Relaxed structures from a DFT study of these cases:
- tetrakis(dimethylamido)hafnium adsorbed on a full inhibitor layer of ethanol (bound by EtOH → C2H5O* + ½ H2; 5.9 per nm²) on bare Mo(110)
- the reaction Hf(NMe2)4 → C8H23HfN4* + H* (by C-H scission; Hf(NMe2)4 = tetrakis(dimethylamido)hafnium) at a full inhibitor layer of ethanol (bound by EtOH → C2H5O* + ½ H2; 5.9 per nm²) on bare Mo(110)
- the reaction [C2H5O]* + Hf(NMe2)4 → NMe2* + [C2H5O]Hf(NMe2)3 (Hf(NMe2)4 = tetrakis(dimethylamido)hafnium) at a full inhibitor layer of ethanol (bound by EtOH → C2H5O* + ½ H2; 5.9 per nm²) on bare Mo(110)
- the reaction Hf(NMe2)4 → Hf(NMe2)3* + NMe2* (Hf(NMe2)4 = tetrakis(dimethylamido)hafnium) at a full inhibitor layer of ethanol (bound by EtOH → C2H5O* + ½ H2; 5.9 per nm²) on bare Mo(110)
- tetrakis(dimethylamido)hafnium adsorbed on a full inhibitor layer of ethanol (bound by EtOH → C2H5O* + ½ H2; 5.9 per nm²), less one molecule per cell, on bare Mo(110)
- the reaction Hf(NMe2)4 → C8H23HfN4* + H* (by C-H scission; Hf(NMe2)4 = tetrakis(dimethylamido)hafnium) at a full inhibitor layer of ethanol (bound by EtOH → C2H5O* + ½ H2; 5.9 per nm²), less one molecule per cell, on bare Mo(110)
- the reaction [C2H5O]* + Hf(NMe2)4 → NMe2* + [C2H5O]Hf(NMe2)3 (Hf(NMe2)4 = tetrakis(dimethylamido)hafnium) at a full inhibitor layer of ethanol (bound by EtOH → C2H5O* + ½ H2; 5.9 per nm²), less one molecule per cell, on bare Mo(110)
- the reaction Hf(NMe2)4 → Hf(NMe2)3* + NMe2* (Hf(NMe2)4 = tetrakis(dimethylamido)hafnium) at a full inhibitor layer of ethanol (bound by EtOH → C2H5O* + ½ H2; 5.9 per nm²), less one molecule per cell, on bare Mo(110)

They can include metastable forms and reference structures, such as a clean host or a free molecule. Learned potentials proposed many of the starting structures, and made any amorphous part.

A slab (C16H41Mo88NO7), relaxed in r2SCAN+rVV10 with the first 44 atoms held:
153
Lattice="12.9631 0 0 -6.1003 11.8623 0 0 0 30" pbc="T T F"
Mo 6.482 0 6
Mo 9.15 0.539 6
Mo 11.819 1.078 6
Mo 1.525 1.618 6
Mo 4.194 2.157 6
Mo 6.863 2.696 6
Mo 9.532 3.235 6
Mo -0.762 3.774 6
Mo 1.906 4.314 6
Mo 4.575 4.853 6
Mo 7.244 5.392 6
Mo -3.05 5.931 6
Mo -0.381 6.47 6
Mo 2.288 7.01 6
Mo 4.957 7.549 6
Mo 7.625 8.088 6
Mo -2.669 8.627 6
Mo 0 9.166 6
Mo 2.669 9.706 6
Mo 5.338 10.245 6
Mo -4.957 10.784 6
Mo -2.288 11.323 6
Mo 0 0 8.223
Mo 2.669 0.539 8.223
Mo 5.338 1.078 8.223
Mo 8.007 1.618 8.223
Mo 10.676 2.157 8.223
Mo 0.381 2.696 8.223
Mo 3.05 3.235 8.223
Mo 5.719 3.774 8.223
Mo 8.388 4.314 8.223
Mo -1.906 4.853 8.223
Mo 0.763 5.392 8.223
Mo 3.431 5.931 8.223
Mo 6.1 6.47 8.223
Mo 8.769 7.01 8.223
Mo -1.525 7.549 8.223
Mo 1.144 8.088 8.223
Mo 3.813 8.627 8.223
Mo 6.482 9.166 8.223
Mo -3.813 9.706 8.223
Mo -1.144 10.245 8.223
Mo 1.525 10.784 8.223
Mo 4.194 11.323 8.223
Mo 9.154 0.55 10.437
Mo 1.529 1.602 10.438
Mo 4.185 2.172 10.441
Mo 6.856 2.698 10.446
Mo 9.537 3.216 10.421
Mo 9.903 5.927 10.446
Mo -2.684 8.621 10.435
Mo 2.697 9.717 10.45
Mo -4.965 10.767 10.423
Mo 6.494 0 10.468
Mo 11.812 1.059 10.454
Mo -0.754 3.774 10.471
Mo 1.899 4.313 10.46
Mo 4.568 4.881 10.459
Mo 7.269 5.405 10.461
Mo -0.392 6.46 10.482
Mo 2.282 7.009 10.48
Mo 4.942 7.535 10.482
Mo 7.608 8.066 10.502
Mo 0.001 9.163 10.465
Mo 5.318 10.229 10.461
Mo -2.264 11.344 10.469
Mo 5.735 3.716 12.526
Mo -0.005 0.058 12.558
Mo 2.568 0.499 12.575
Mo 8.029 1.732 12.578
Mo 10.6 2.075 12.593
Mo 0.304 2.705 12.619
Mo 3.107 3.23 12.623
Mo -1.969 4.756 12.584
Mo -1.555 7.5 12.631
Mo 1.198 8.141 12.555
Mo 6.537 9.136 12.571
Mo -3.741 9.769 12.582
Mo -1.213 10.205 12.596
Mo 1.472 10.862 12.587
Mo 5.324 1.162 12.741
Mo 8.373 4.352 12.65
Mo 0.8 5.425 12.728
Mo 3.417 5.843 12.652
Mo 6.044 6.405 12.745
Mo 8.87 7.045 12.729
Mo 3.782 8.679 12.695
Mo 4.155 11.298 12.68
O 3.548 1.573 14.111
O -0.406 4.218 14.055
O 7.768 5.846 14.118
O 0.058 7.118 14.054
O 8.196 8.743 14.114
O -0.111 11.383 14.073
O 4.558 6.523 14.331
N 4.085 10.001 14.459
H 6.187 10.095 14.652
H 2.029 9.952 14.89
C 5.293 9.975 15.276
H 7.974 0.72 15.422
C 3.094 1.278 15.44
H 2.006 1.361 15.428
C -0.706 4.059 15.449
H 5.053 4.833 15.41
C 0.03 7.477 15.44
C 2.985 10.022 15.418
H 6.557 1.754 15.505
H -1.678 3.56 15.508
H 3.382 5.345 15.531
C 4.412 5.721 15.505
C 7.81 5.696 15.543
H -0.03 8.571 15.489
C -4.611 9.163 15.48
H -2.468 9.312 15.47
H -4.767 10.249 15.505
C 0.004 11.506 15.498
H 9.119 4 15.62
H 9.947 5.562 15.633
H 2.144 7.285 15.626
H 3.325 0.228 15.652
H 0.285 2.205 15.804
H 6.943 5.097 15.831
H 5.363 9.042 15.849
C 6.982 0.816 15.873
H -0.804 5.055 15.886
H -0.895 7.082 15.875
H 0.415 10.572 15.891
H -1 11.618 15.913
H 1.336 3.627 15.954
C 9.074 5.023 16.005
H 7.709 6.691 15.982
H -3.077 7.74 15.996
C -3.256 8.816 16.045
H 5.313 10.822 15.98
H 3.012 10.934 16.028
H 7.556 8.697 16.071
H 3.045 9.165 16.102
C 0.337 3.238 16.156
H 3.47 3.243 16.214
H 1.255 5.875 16.203
C 1.249 6.965 16.161
H 4.779 2.101 16.524
C 3.696 2.207 16.467
C 4.711 6.493 16.771
H 5.716 6.914 16.755
H 4.004 7.312 16.908
H 7.093 0.875 16.96
H 9.106 4.996 17.099
H -3.201 9.136 17.09
H 0.16 3.252 17.235
H 1.281 7.357 17.182
H 3.273 1.989 17.451
H 4.632 5.827 17.635

A molecule (C8H23HfN3O), relaxed in r2SCAN+rVV10:
36
C8H23HfN3O
C 2.394 0.14 -2.878
C 2.28 1.302 -1.909
O 1.414 1.005 -0.854
H 3.06 0.389 -3.708
H 1.413 -0.113 -3.285
H 2.791 -0.742 -2.372
H 3.269 1.549 -1.502
H 1.918 2.194 -2.435
Hf 0 0.19 0.189
C -2.418 1.869 1.375
N -1.625 1.4 0.262
C -2.041 1.992 -0.994
H -3.481 1.613 1.249
H -2.071 1.417 2.305
H -2.361 2.963 1.484
H -1.418 1.629 -1.821
H -1.961 3.089 -0.981
H -3.084 1.739 -1.238
C -1.906 -2.012 -1.101
N -0.624 -1.566 -0.609
C 0.415 -2.558 -0.806
H -2.661 -1.24 -0.943
H -2.241 -2.924 -0.585
H -1.873 -2.245 -2.176
H 1.377 -2.198 -0.421
H 0.188 -3.495 -0.276
H 0.56 -2.804 -1.869
C 0.452 -1.375 2.887
N 0.62 -0.182 2.088
C 1.432 0.812 2.761
H -0.148 -2.113 2.349
H 1.418 -1.839 3.137
H -0.056 -1.157 3.838
H 1.565 1.698 2.13
H 0.969 1.145 3.701
H 2.434 0.429 3.004
